Relaxed structures from a DFT study of the etch step (*O)3Si(CH3) + H2O(g) → (*O)3Si(OH) + CH4(g) (H2O replacing CH3) on α-cristobalite SiO2(101) with 4.9 Si-CH3 per nm²

They can include metastable forms, forms that only their symmetry keeps from distorting, and reference structures, such as a clean host or a free molecule. Many lattices were held, and may come from another functional. Learned potentials proposed many of the starting structures, and made any amorphous part.

A slab (8 C, 32 H, 56 O and 32 Si atoms), relaxed in r2SCAN+rVV10 with the first 40 atoms held:
128
Lattice="12.8567 0 0 -2.0524 12.6918 0 0 0 25" pbc="T T F"
H 7.08 2.814 6
H 3.353 5.987 6
H -0.375 9.16 6
H 8.755 12.333 6
H 1.73 0.184 6.474
H 10.859 3.357 6.474
H 7.132 6.53 6.474
H 3.405 9.703 6.474
O 5.86 1.102 7.332
O 2.133 4.275 7.332
O 11.262 7.448 7.332
O 7.535 10.621 7.332
Si 6.589 2.542 7.355
Si 2.862 5.715 7.355
Si -0.866 8.888 7.355
Si 8.264 12.061 7.355
Si 2.254 0.295 7.843
O 9.267 0.518 7.774
Si 11.383 3.467 7.843
O 5.539 3.691 7.774
Si 7.656 6.64 7.843
O 1.812 6.864 7.774
Si 3.929 9.813 7.843
O 10.941 10.037 7.774
O 0 2.816 7.898
O 9.129 5.989 7.898
O 5.402 9.162 7.898
O 1.675 12.335 7.898
Si 5.232 0.017 8.345
O 2.383 1.84 8.29
Si 1.505 3.19 8.345
O 11.512 5.013 8.29
Si 10.634 6.363 8.345
O 7.785 8.186 8.29
Si 6.907 9.536 8.345
O 4.058 11.358 8.29
O 7.806 2.577 8.414
O 4.078 5.75 8.414
O 0.351 8.923 8.414
O 9.481 12.096 8.414
Si 9.103 1.721 8.841
Si 5.376 4.893 8.841
Si 1.648 8.066 8.841
Si 10.778 11.239 8.841
O 10.409 2.673 8.867
O 6.682 5.846 8.867
O 2.954 9.019 8.867
O -0.773 12.192 8.867
O 5.276 0.633 9.842
O 1.549 3.804 9.843
O 10.678 6.978 9.843
O 6.952 10.151 9.842
O 8.889 1.122 10.322
O 5.161 4.295 10.322
O 1.433 7.467 10.322
O 10.563 10.64 10.322
Si 4.741 0.36 11.34
Si 1.014 3.533 11.341
Si 10.144 6.706 11.341
Si 6.417 9.88 11.34
O 0.26 2.107 11.365
O 9.391 5.278 11.363
O 5.664 8.452 11.363
O 1.936 11.625 11.363
O 11.003 0.588 11.82
Si 9.54 1.272 11.791
O 3.708 1.526 11.764
O 7.276 3.76 11.818
Si 5.814 4.445 11.79
O -0.019 4.699 11.764
O 3.549 6.934 11.816
Si 2.086 7.618 11.79
O 9.109 7.871 11.765
O -0.178 10.107 11.818
Si -1.641 10.79 11.79
O 5.383 11.045 11.763
O 9.695 2.823 12.228
O 5.969 5.996 12.226
O 2.242 9.169 12.227
O -1.487 12.342 12.227
Si 12.491 0.979 12.349
Si 8.764 4.152 12.347
Si 5.037 7.325 12.346
Si 1.31 10.497 12.347
O 5.953 0.393 12.415
O 2.225 3.566 12.417
O 11.355 6.739 12.417
O 7.629 9.913 12.415
O 8.57 0.522 12.841
O 4.844 3.695 12.841
O 1.118 6.868 12.841
O 10.248 10.04 12.84
Si 3.546 2.721 12.854
Si -0.181 5.894 12.854
Si 8.949 9.067 12.853
Si 5.22 12.24 12.854
C 12.403 1.549 14.102
C 8.676 4.725 14.098
C 4.948 7.894 14.098
C 1.22 11.069 14.098
H 11.569 2.245 14.219
H 7.852 5.435 14.209
H 4.113 8.591 14.214
H 0.403 11.786 14.208
H 0.455 2.06 14.426
H 9.592 5.219 14.43
H 5.856 8.402 14.427
H 2.139 11.555 14.433
C 3.377 2.082 14.572
C -0.349 5.255 14.571
C 8.779 8.431 14.572
C 5.051 11.6 14.571
H 2.568 1.356 14.67
H 11.708 4.519 14.666
H 7.968 7.708 14.67
H 4.253 10.863 14.664
H 12.229 0.7 14.769
H 8.482 3.879 14.765
H 4.77 7.044 14.764
H 1.017 10.224 14.763
H 4.307 1.59 14.872
H 0.586 4.775 14.877
H 9.707 7.938 14.875
H 5.986 11.123 14.878
H 3.191 2.9 15.272
H -0.549 6.072 15.27
H 8.593 9.252 15.27
H 4.847 12.417 15.269

A slab (8 C, 34 H, 57 O and 32 Si atoms), relaxed in r2SCAN+rVV10 with the first 40 atoms held:
131
Lattice="12.8567 0 0 -2.0524 12.6918 0 0 0 25" pbc="T T F"
H 7.08 2.814 6
H 3.353 5.987 6
H -0.375 9.16 6
H 8.755 12.333 6
H 1.73 0.184 6.474
H 10.859 3.357 6.474
H 7.132 6.53 6.474
H 3.405 9.703 6.474
O 5.86 1.102 7.332
O 2.133 4.275 7.332
O 11.262 7.448 7.332
O 7.535 10.621 7.332
Si 6.589 2.542 7.355
Si 2.862 5.715 7.355
Si -0.866 8.888 7.355
Si 8.264 12.061 7.355
Si 2.254 0.295 7.843
O 9.267 0.518 7.774
Si 11.383 3.467 7.843
O 5.539 3.691 7.774
Si 7.656 6.64 7.843
O 1.812 6.864 7.774
Si 3.929 9.813 7.843
O 10.941 10.037 7.774
O 0 2.816 7.898
O 9.129 5.989 7.898
O 5.402 9.162 7.898
O 1.675 12.335 7.898
Si 5.232 0.017 8.345
O 2.383 1.84 8.29
Si 1.505 3.19 8.345
O 11.512 5.013 8.29
Si 10.634 6.363 8.345
O 7.785 8.186 8.29
Si 6.907 9.536 8.345
O 4.058 11.358 8.29
O 7.806 2.577 8.414
O 4.078 5.75 8.414
O 0.351 8.923 8.414
O 9.481 12.096 8.414
Si 9.103 1.721 8.841
Si 5.376 4.893 8.842
Si 1.648 8.066 8.843
Si 10.778 11.239 8.84
O 10.409 2.672 8.868
O 6.681 5.847 8.866
O 2.954 9.019 8.867
O -0.773 12.192 8.867
O 5.273 0.635 9.841
O 1.552 3.807 9.841
O 10.678 6.981 9.841
O 6.957 10.151 9.841
O 8.892 1.124 10.327
O 5.167 4.293 10.322
O 1.434 7.473 10.325
O 10.56 10.636 10.318
Si 4.737 0.379 11.341
Si 1.01 3.55 11.338
Si 10.141 6.721 11.341
Si 6.419 9.895 11.34
O 0.243 2.13 11.365
O 9.38 5.298 11.369
O 5.647 8.48 11.379
O 1.934 11.643 11.38
O -0.016 4.727 11.747
O 5.4 11.082 11.741
O 11.003 0.602 11.845
Si 9.548 1.297 11.789
O 3.71 1.549 11.761
O 7.276 3.773 11.834
Si 5.815 4.458 11.791
O 3.545 6.944 11.827
Si 2.082 7.628 11.796
O 9.116 7.898 11.756
O -0.179 10.115 11.814
Si -1.64 10.801 11.783
O 9.694 2.844 12.227
O 5.972 6.016 12.206
O 2.241 9.182 12.226
O -1.479 12.358 12.195
O 5.957 0.418 12.409
Si 12.501 0.992 12.353
O 2.217 3.578 12.418
Si 8.762 4.176 12.367
O 11.353 6.756 12.416
Si 5.034 7.335 12.352
O 7.627 9.929 12.419
Si 1.305 10.507 12.353
O 4.835 3.724 12.841
O 1.11 6.886 12.848
O 10.244 10.068 12.843
Si 5.215 12.257 12.844
O 8.571 0.551 12.856
Si 3.543 2.742 12.855
Si -0.186 5.907 12.853
Si 8.951 9.085 12.853
C 12.462 1.533 14.115
C 8.688 4.748 14.115
C 4.958 7.882 14.112
C 1.202 11.067 14.107
H 7.824 5.407 14.246
H 0.37 11.768 14.218
H 11.582 2.153 14.31
H 4.112 8.56 14.253
H 0.491 2.107 14.394
H 9.58 5.306 14.409
H 5.862 8.405 14.431
H 2.109 11.57 14.45
H 8.975 1.206 14.632
C 3.382 2.098 14.571
H 11.688 4.506 14.635
C -0.364 5.241 14.559
C 8.783 8.442 14.568
H 4.23 10.873 14.627
C 5.044 11.597 14.553
H 2.588 1.355 14.665
H 7.985 7.703 14.659
H 12.402 0.661 14.775
H 8.582 3.897 14.794
H 4.811 7.021 14.771
H 1.012 10.214 14.766
H 5.966 11.087 14.848
H 4.322 1.628 14.876
H 0.567 4.753 14.861
H 9.718 7.963 14.873
H 3.175 2.912 15.272
H -0.567 6.045 15.272
H 8.581 9.256 15.271
H 4.858 12.403 15.269
O 9.146 1.634 15.485
H 9.557 0.95 16.022

A slab (8 C, 34 H, 57 O and 32 Si atoms), relaxed in r2SCAN+rVV10 with the first 40 atoms held:
131
Lattice="12.8567 0 0 -2.0524 12.6918 0 0 0 25" pbc="T T F"
H 7.08 2.814 6
H 3.353 5.987 6
H -0.375 9.16 6
H 8.755 12.333 6
H 1.73 0.184 6.474
H 10.859 3.357 6.474
H 7.132 6.53 6.474
H 3.405 9.703 6.474
O 5.86 1.102 7.332
O 2.133 4.275 7.332
O 11.262 7.448 7.332
O 7.535 10.621 7.332
Si 6.589 2.542 7.355
Si 2.862 5.715 7.355
Si -0.866 8.888 7.355
Si 8.264 12.061 7.355
Si 2.254 0.295 7.843
O 9.267 0.518 7.774
Si 11.383 3.467 7.843
O 5.539 3.691 7.774
Si 7.656 6.64 7.843
O 1.812 6.864 7.774
Si 3.929 9.813 7.843
O 10.941 10.037 7.774
O 0 2.816 7.898
O 9.129 5.989 7.898
O 5.402 9.162 7.898
O 1.675 12.335 7.898
Si 5.232 0.017 8.345
O 2.383 1.84 8.29
Si 1.505 3.19 8.345
O 11.512 5.013 8.29
Si 10.634 6.363 8.345
O 7.785 8.186 8.29
Si 6.907 9.536 8.345
O 4.058 11.358 8.29
O 7.806 2.577 8.414
O 4.078 5.75 8.414
O 0.351 8.923 8.414
O 9.481 12.096 8.414
Si 9.103 1.72 8.843
Si 5.376 4.894 8.842
Si 1.648 8.065 8.84
Si 10.78 11.24 8.843
O 10.409 2.672 8.868
O 6.683 5.845 8.867
O 2.954 9.018 8.867
O -0.773 12.194 8.866
O 5.265 0.639 9.838
O 1.546 3.806 9.843
O 10.673 6.972 9.845
O 6.964 10.153 9.841
O 8.884 1.122 10.325
O 5.161 4.307 10.327
O 1.43 7.454 10.314
O 10.578 10.644 10.326
Si 4.715 0.377 11.331
Si 1.002 3.546 11.339
Si 10.134 6.711 11.344
O 5.645 8.455 11.331
Si 6.405 9.878 11.327
O 0.238 2.123 11.361
O 9.381 5.284 11.38
O 1.912 11.643 11.364
O 5.372 11.056 11.724
O 10.994 0.593 11.833
Si 9.529 1.268 11.797
O 3.692 1.549 11.751
O 7.261 3.776 11.839
Si 5.8 4.463 11.802
O -0.028 4.719 11.754
O 3.539 6.933 11.826
Si 2.078 7.621 11.783
O 9.102 7.885 11.754
Si -1.645 10.806 11.803
O -0.185 10.122 11.868
O 9.669 2.818 12.241
O 5.954 6.013 12.245
O 2.244 9.177 12.185
O -1.492 12.36 12.228
Si 5.024 7.346 12.342
O 5.939 0.414 12.394
Si 12.483 0.994 12.352
O 2.205 3.575 12.424
Si 8.752 4.157 12.364
O 11.342 6.751 12.423
O 7.593 9.902 12.431
Si 1.32 10.503 12.36
O 8.561 0.496 12.84
O 4.823 3.714 12.844
O 1.103 6.889 12.839
O 10.216 10.067 12.837
Si 5.191 12.251 12.8
Si 3.53 2.734 12.856
Si -0.19 5.908 12.853
Si 8.934 9.073 12.85
C 12.406 1.573 14.101
C 8.684 4.722 14.119
C 4.952 7.992 14.067
H 4.274 8.851 14.106
C 1.333 11.034 14.12
H 11.554 2.246 14.227
H 7.83 5.392 14.256
O 4.89 11.683 14.295
H 0.655 11.877 14.276
H 0.447 2.112 14.409
H 9.583 5.262 14.424
H 5.93 8.323 14.425
H 2.335 11.329 14.445
C 3.372 2.08 14.568
C -0.351 5.263 14.569
C 8.786 8.419 14.565
H 2.524 1.403 14.681
H 11.692 4.543 14.671
H 8 7.668 14.658
H 5.592 11.198 14.734
H 12.266 0.725 14.779
H 4.279 1.53 14.837
H 8.551 3.868 14.789
H 4.578 7.233 14.759
H 0.995 10.211 14.757
H 0.577 4.764 14.863
H 9.731 7.953 14.859
H 3.252 2.9 15.281
H -0.526 6.082 15.272
H 8.579 9.226 15.275
H 3.294 9.684 16.416
H 5.003 9.59 16.891
H 4.113 11.128 17.04
C 4.039 10.045 17.123
H 3.748 9.77 18.137

A slab (8 C, 34 H, 57 O and 32 Si atoms), relaxed in r2SCAN+rVV10 with the first 40 atoms held:
131
Lattice="12.8567 0 0 -2.0524 12.6918 0 0 0 25" pbc="T T F"
H 7.08 2.814 6
H 3.353 5.987 6
H -0.375 9.16 6
H 8.755 12.333 6
H 1.73 0.184 6.474
H 10.859 3.357 6.474
H 7.132 6.53 6.474
H 3.405 9.703 6.474
O 5.86 1.102 7.332
O 2.133 4.275 7.332
O 11.262 7.448 7.332
O 7.535 10.621 7.332
Si 6.589 2.542 7.355
Si 2.862 5.715 7.355
Si -0.866 8.888 7.355
Si 8.264 12.061 7.355
Si 2.254 0.295 7.843
O 9.267 0.518 7.774
Si 11.383 3.467 7.843
O 5.539 3.691 7.774
Si 7.656 6.64 7.843
O 1.812 6.864 7.774
Si 3.929 9.813 7.843
O 10.941 10.037 7.774
O 0 2.816 7.898
O 9.129 5.989 7.898
O 5.402 9.162 7.898
O 1.675 12.335 7.898
Si 5.232 0.017 8.345
O 2.383 1.84 8.29
Si 1.505 3.19 8.345
O 11.512 5.013 8.29
Si 10.634 6.363 8.345
O 7.785 8.186 8.29
Si 6.907 9.536 8.345
O 4.058 11.358 8.29
O 7.806 2.577 8.414
O 4.078 5.75 8.414
O 0.351 8.923 8.414
O 9.481 12.096 8.414
Si 9.104 1.721 8.843
Si 5.376 4.893 8.842
Si 1.648 8.066 8.841
Si 10.778 11.239 8.841
O 10.41 2.672 8.867
O 6.681 5.846 8.868
O 2.955 9.018 8.867
O -0.773 12.192 8.867
O 5.273 0.635 9.841
O 1.547 3.799 9.844
O 10.682 6.999 9.835
O 6.958 10.146 9.842
O 8.889 1.135 10.33
O 5.171 4.292 10.326
O 1.427 7.468 10.321
O 10.561 10.638 10.32
Si 4.725 0.35 11.331
Si 1.016 3.531 11.344
O 9.403 5.269 11.3
Si 10.144 6.705 11.327
Si 6.417 9.876 11.337
O 1.914 11.618 11.339
O 0.256 2.106 11.378
O 5.648 8.456 11.363
O 5.396 11.059 11.741
O 10.985 0.596 11.85
Si 9.527 1.288 11.805
O 3.694 1.517 11.758
Si 5.818 4.451 11.795
O -0.014 4.698 11.766
O 3.536 6.934 11.818
Si 2.075 7.621 11.791
O 9.099 7.851 11.78
O -0.188 10.102 11.827
Si -1.65 10.785 11.791
O 7.287 3.784 11.857
O 5.945 5.999 12.238
O 2.236 9.173 12.223
O -1.503 12.338 12.226
O 9.684 2.834 12.259
Si 8.788 4.192 12.349
Si 1.302 10.5 12.345
O 5.932 0.371 12.41
Si 12.484 0.979 12.363
O 2.24 3.572 12.408
O 11.35 6.729 12.408
Si 5.019 7.334 12.352
O 7.622 9.902 12.416
O 4.87 3.656 12.844
O 1.106 6.875 12.843
O 10.238 10.031 12.835
O 8.528 0.557 12.852
Si 3.541 2.706 12.855
Si -0.186 5.892 12.857
Si 8.94 9.057 12.862
Si 5.201 12.225 12.853
C 12.419 1.546 14.115
C 8.774 4.872 14.059
C 4.933 7.909 14.101
C 1.237 11.087 14.092
H 7.563 1.899 14.224
H 11.579 2.233 14.25
H 6.283 2.713 14.156
H 7.908 5.531 14.17
H 4.074 8.574 14.226
H 0.387 11.761 14.223
H 9.668 5.463 14.272
H 0.47 2.069 14.424
H 5.826 8.455 14.413
H 2.139 11.627 14.391
C 3.373 2.075 14.574
C -0.355 5.249 14.572
C 8.767 8.46 14.593
H 4.26 10.805 14.633
C 5.042 11.563 14.56
H 2.564 1.348 14.668
H 11.698 4.517 14.665
H 7.949 7.749 14.718
H 12.268 0.697 14.788
O 6.884 2.293 14.786
H 8.676 4.083 14.808
H 4.798 7.059 14.777
H 1.102 10.242 14.773
H 4.302 1.59 14.889
H 0.577 4.765 14.876
H 9.69 7.968 14.913
H 5.985 11.103 14.869
H 3.178 2.896 15.269
H -0.553 6.063 15.275
H 8.59 9.306 15.264
H 4.808 12.372 15.257

A slab (8 C, 34 H, 57 O and 32 Si atoms), relaxed in r2SCAN+rVV10 with the first 40 atoms held:
131
Lattice="12.8567 0 0 -2.0524 12.6918 0 0 0 25" pbc="T T F"
H 7.08 2.814 6
H 3.353 5.987 6
H -0.375 9.16 6
H 8.755 12.333 6
H 1.73 0.184 6.474
H 10.859 3.357 6.474
H 7.132 6.53 6.474
H 3.405 9.703 6.474
O 5.86 1.102 7.332
O 2.133 4.275 7.332
O 11.262 7.448 7.332
O 7.535 10.621 7.332
Si 6.589 2.542 7.355
Si 2.862 5.715 7.355
Si -0.866 8.888 7.355
Si 8.264 12.061 7.355
Si 2.254 0.295 7.843
O 9.267 0.518 7.774
Si 11.383 3.467 7.843
O 5.539 3.691 7.774
Si 7.656 6.64 7.843
O 1.812 6.864 7.774
Si 3.929 9.813 7.843
O 10.941 10.037 7.774
O 0 2.816 7.898
O 9.129 5.989 7.898
O 5.402 9.162 7.898
O 1.675 12.335 7.898
Si 5.232 0.017 8.345
O 2.383 1.84 8.29
Si 1.505 3.19 8.345
O 11.512 5.013 8.29
Si 10.634 6.363 8.345
O 7.785 8.186 8.29
Si 6.907 9.536 8.345
O 4.058 11.358 8.29
O 7.806 2.577 8.414
O 4.078 5.75 8.414
O 0.351 8.923 8.414
O 9.481 12.096 8.414
Si 9.103 1.721 8.841
Si 5.376 4.893 8.842
Si 1.648 8.066 8.842
Si 10.778 11.239 8.84
O 10.41 2.672 8.868
O 6.681 5.847 8.866
O 2.954 9.019 8.867
O -0.773 12.192 8.867
O 5.273 0.634 9.842
O 1.551 3.805 9.842
O 10.68 6.985 9.839
O 6.958 10.15 9.842
O 8.891 1.123 10.326
O 5.165 4.292 10.321
O 1.433 7.471 10.324
O 10.561 10.637 10.319
Si 4.737 0.373 11.341
Si 1.01 3.544 11.339
O 9.38 5.292 11.349
Si 10.14 6.715 11.336
Si 6.419 9.89 11.339
O 0.245 2.122 11.363
O 5.645 8.476 11.373
O 1.935 11.637 11.376
O 5.4 11.078 11.743
O 11 0.6 11.845
Si 9.545 1.296 11.789
O 3.709 1.542 11.763
O 7.275 3.771 11.832
Si 5.814 4.456 11.791
O -0.019 4.716 11.752
O 3.543 6.941 11.826
Si 2.08 7.624 11.795
O 9.112 7.887 11.759
O -0.18 10.113 11.817
Si -1.642 10.797 11.785
O 9.693 2.843 12.226
O 5.969 6.012 12.209
O 2.239 9.177 12.228
O -1.483 12.352 12.203
Si 5.032 7.334 12.35
O 5.956 0.413 12.41
Si 12.499 0.988 12.353
O 2.217 3.57 12.419
Si 8.763 4.177 12.357
O 11.348 6.745 12.415
O 7.625 9.921 12.42
Si 1.306 10.504 12.353
O 4.835 3.718 12.84
O 1.107 6.88 12.846
O 10.242 10.06 12.841
Si 5.215 12.252 12.846
O 8.569 0.55 12.856
Si 3.544 2.735 12.857
Si -0.189 5.9 12.854
Si 8.949 9.078 12.854
C 12.455 1.535 14.113
C 8.697 4.769 14.098
C 4.956 7.889 14.107
C 1.21 11.07 14.106
H 7.818 5.405 14.233
H 4.117 8.578 14.241
H 0.38 11.772 14.219
H 11.581 2.165 14.299
H 0.488 2.103 14.396
H 9.577 5.358 14.369
H 5.865 8.402 14.428
H 2.119 11.573 14.443
H 8.975 1.211 14.634
C 3.384 2.095 14.574
H 11.682 4.515 14.647
C -0.365 5.242 14.563
C 8.784 8.441 14.573
H 4.226 10.879 14.636
C 5.046 11.595 14.556
H 2.587 1.357 14.673
H 7.99 7.699 14.669
H 12.387 0.665 14.774
H 8.627 3.926 14.791
H 4.795 7.033 14.769
H 1.024 10.22 14.769
H 5.966 11.077 14.845
H 4.322 1.621 14.877
H 0.563 4.748 14.865
H 9.721 7.968 14.881
H 3.184 2.913 15.273
H -0.559 6.052 15.273
H 8.577 9.258 15.27
H 4.877 12.403 15.273
O 9.124 1.636 15.493
H 9.709 1.037 15.964

A slab (8 C, 34 H, 57 O and 32 Si atoms), relaxed in r2SCAN+rVV10 with the first 40 atoms held:
131
Lattice="12.8567 0 0 -2.0524 12.6918 0 0 0 25" pbc="T T F"
H 7.08 2.814 6
H 3.353 5.987 6
H -0.375 9.16 6
H 8.755 12.333 6
H 1.73 0.184 6.474
H 10.859 3.357 6.474
H 7.132 6.53 6.474
H 3.405 9.703 6.474
O 5.86 1.102 7.332
O 2.133 4.275 7.332
O 11.262 7.448 7.332
O 7.535 10.621 7.332
Si 6.589 2.542 7.355
Si 2.862 5.715 7.355
Si -0.866 8.888 7.355
Si 8.264 12.061 7.355
Si 2.254 0.295 7.843
O 9.267 0.518 7.774
Si 11.383 3.467 7.843
O 5.539 3.691 7.774
Si 7.656 6.64 7.843
O 1.812 6.864 7.774
Si 3.929 9.813 7.843
O 10.941 10.037 7.774
O 0 2.816 7.898
O 9.129 5.989 7.898
O 5.402 9.162 7.898
O 1.675 12.335 7.898
Si 5.232 0.017 8.345
O 2.383 1.84 8.29
Si 1.505 3.19 8.345
O 11.512 5.013 8.29
Si 10.634 6.363 8.345
O 7.785 8.186 8.29
Si 6.907 9.536 8.345
O 4.058 11.358 8.29
O 7.806 2.577 8.414
O 4.078 5.75 8.414
O 0.351 8.923 8.414
O 9.481 12.096 8.414
Si 9.103 1.721 8.841
Si 5.376 4.893 8.842
Si 1.648 8.066 8.842
Si 10.778 11.239 8.841
O 10.409 2.672 8.868
O 6.681 5.847 8.866
O 2.954 9.019 8.867
O -0.773 12.191 8.867
O 5.276 0.635 9.841
O 1.552 3.806 9.841
O 10.68 6.982 9.84
O 6.956 10.152 9.841
O 8.891 1.123 10.325
O 5.165 4.294 10.322
O 1.433 7.472 10.324
O 10.561 10.639 10.32
Si 4.734 0.377 11.339
Si 1.006 3.549 11.338
Si 10.137 6.719 11.337
Si 6.416 9.894 11.338
O 0.237 2.129 11.362
O 9.372 5.299 11.357
O 5.64 8.481 11.37
O 1.923 11.645 11.369
O -0.018 4.726 11.746
O 5.397 11.082 11.743
Si 9.542 1.299 11.789
O 3.71 1.551 11.757
O 7.27 3.774 11.84
Si 5.809 4.461 11.793
O 3.54 6.946 11.832
Si 2.077 7.631 11.795
O 9.112 7.897 11.752
O -0.184 10.117 11.826
Si -1.646 10.803 11.788
O 10.995 0.602 11.85
O 9.689 2.847 12.224
O 5.966 6.018 12.208
O 2.237 9.186 12.222
O -1.486 12.359 12.204
O 5.947 0.408 12.415
Si 12.495 0.995 12.355
O 2.211 3.573 12.421
Si 8.758 4.18 12.362
O 11.344 6.75 12.417
Si 5.03 7.34 12.351
O 7.621 9.925 12.421
Si 1.303 10.512 12.352
O 4.827 3.727 12.843
O 1.102 6.891 12.846
O 10.236 10.068 12.844
Si 5.211 12.254 12.848
O 8.562 0.557 12.855
Si 3.539 2.74 12.856
Si -0.19 5.906 12.853
Si 8.946 9.081 12.852
C 12.456 1.548 14.113
C 8.699 4.762 14.107
C 4.961 7.9 14.107
C 1.227 11.083 14.105
H 4.119 8.585 14.242
H 0.373 11.754 14.236
H 11.571 2.161 14.305
H 7.819 5.396 14.251
H 0.48 2.135 14.384
H 9.58 5.349 14.378
H 5.868 8.421 14.419
H 2.124 11.624 14.412
H 8.972 1.218 14.633
C 3.379 2.09 14.57
H 11.691 4.506 14.639
C -0.363 5.242 14.56
C 8.776 8.433 14.566
H 4.239 10.88 14.65
C 5.054 11.601 14.561
H 2.589 1.343 14.659
H 7.977 7.695 14.653
H 12.41 0.681 14.78
H 8.632 3.914 14.795
H 4.809 7.046 14.773
H 1.092 10.233 14.779
H 5.98 11.092 14.848
H 4.321 1.624 14.875
H 0.57 4.757 14.862
H 9.709 7.952 14.873
H 3.166 2.901 15.273
H -0.566 6.047 15.272
H 8.571 9.245 15.27
H 4.88 12.412 15.274
O 9.138 1.636 15.492
H 9.655 0.989 15.98

A slab (7 C, 30 H, 57 O and 32 Si atoms), relaxed in r2SCAN+rVV10 with the first 40 atoms held:
126
Lattice="12.8567 0 0 -2.0524 12.6918 0 0 0 25" pbc="T T F"
H 7.08 2.814 6
H 3.353 5.987 6
H -0.375 9.16 6
H 8.755 12.333 6
H 1.73 0.184 6.474
H 10.859 3.357 6.474
H 7.132 6.53 6.474
H 3.405 9.703 6.474
O 5.86 1.102 7.332
O 2.133 4.275 7.332
O 11.262 7.448 7.332
O 7.535 10.621 7.332
Si 6.589 2.542 7.355
Si 2.862 5.715 7.355
Si -0.866 8.888 7.355
Si 8.264 12.061 7.355
Si 2.254 0.295 7.843
O 9.267 0.518 7.774
Si 11.383 3.467 7.843
O 5.539 3.691 7.774
Si 7.656 6.64 7.843
O 1.812 6.864 7.774
Si 3.929 9.813 7.843
O 10.941 10.037 7.774
O 0 2.816 7.898
O 9.129 5.989 7.898
O 5.402 9.162 7.898
O 1.675 12.335 7.898
Si 5.232 0.017 8.345
O 2.383 1.84 8.29
Si 1.505 3.19 8.345
O 11.512 5.013 8.29
Si 10.634 6.363 8.345
O 7.785 8.186 8.29
Si 6.907 9.536 8.345
O 4.058 11.358 8.29
O 7.806 2.577 8.414
O 4.078 5.75 8.414
O 0.351 8.923 8.414
O 9.481 12.096 8.414
Si 9.103 1.72 8.842
Si 5.376 4.894 8.842
Si 1.649 8.065 8.841
Si 10.779 11.24 8.842
O 10.409 2.672 8.868
O 6.682 5.845 8.867
O 2.954 9.019 8.867
O -0.773 12.193 8.866
O 5.266 0.636 9.84
O 1.547 3.805 9.843
O 10.672 6.975 9.845
O 6.967 10.153 9.84
O 8.883 1.122 10.324
O 5.158 4.309 10.328
O 1.432 7.454 10.315
O 10.573 10.644 10.324
Si 4.71 0.376 11.332
Si 0.996 3.547 11.338
Si 10.127 6.712 11.34
O 5.633 8.459 11.323
Si 6.4 9.879 11.324
O 0.228 2.127 11.361
O 9.369 5.286 11.369
O 1.898 11.647 11.363
O 3.693 1.556 11.748
O -0.03 4.725 11.747
O 5.371 11.062 11.715
O 10.987 0.594 11.841
Si 9.524 1.272 11.797
O 7.252 3.778 11.846
Si 5.792 4.468 11.804
O 3.532 6.938 11.841
Si 2.072 7.626 11.787
O 9.097 7.887 11.752
Si -1.652 10.809 11.801
O -0.194 10.121 11.867
O 9.664 2.822 12.239
O 5.949 6.019 12.244
O 2.237 9.182 12.184
O -1.496 12.364 12.226
Si 5.021 7.353 12.344
O 5.929 0.404 12.402
Si 12.479 0.997 12.354
O 2.197 3.574 12.425
Si 8.746 4.161 12.361
O 11.331 6.746 12.424
O 7.582 9.898 12.436
Si 1.31 10.507 12.36
O 8.553 0.503 12.838
O 4.812 3.723 12.846
O 1.091 6.896 12.84
O 10.206 10.073 12.835
Si 5.189 12.25 12.798
Si 3.524 2.735 12.856
Si -0.197 5.908 12.851
Si 8.928 9.074 12.851
C 12.41 1.573 14.106
C 8.686 4.737 14.112
C 4.972 8.005 14.068
H 4.334 8.894 14.11
C 1.315 11.036 14.121
H 11.548 2.231 14.245
H 7.844 5.421 14.245
O 4.91 11.67 14.295
H 0.636 11.878 14.273
H 0.446 2.131 14.397
H 9.595 5.261 14.414
H 5.966 8.287 14.423
H 2.315 11.33 14.453
C 3.366 2.075 14.566
C -0.356 5.252 14.563
C 8.796 8.424 14.568
H 2.524 1.388 14.668
H 11.695 4.522 14.653
H 8.032 7.653 14.672
H 5.645 11.228 14.726
H 12.3 0.724 14.786
H 4.276 1.533 14.838
H 8.538 3.89 14.787
H 4.564 7.26 14.756
H 0.974 10.211 14.754
H 0.576 4.761 14.857
H 9.755 7.986 14.86
H 3.231 2.89 15.283
H -0.546 6.062 15.273
H 8.572 9.23 15.274
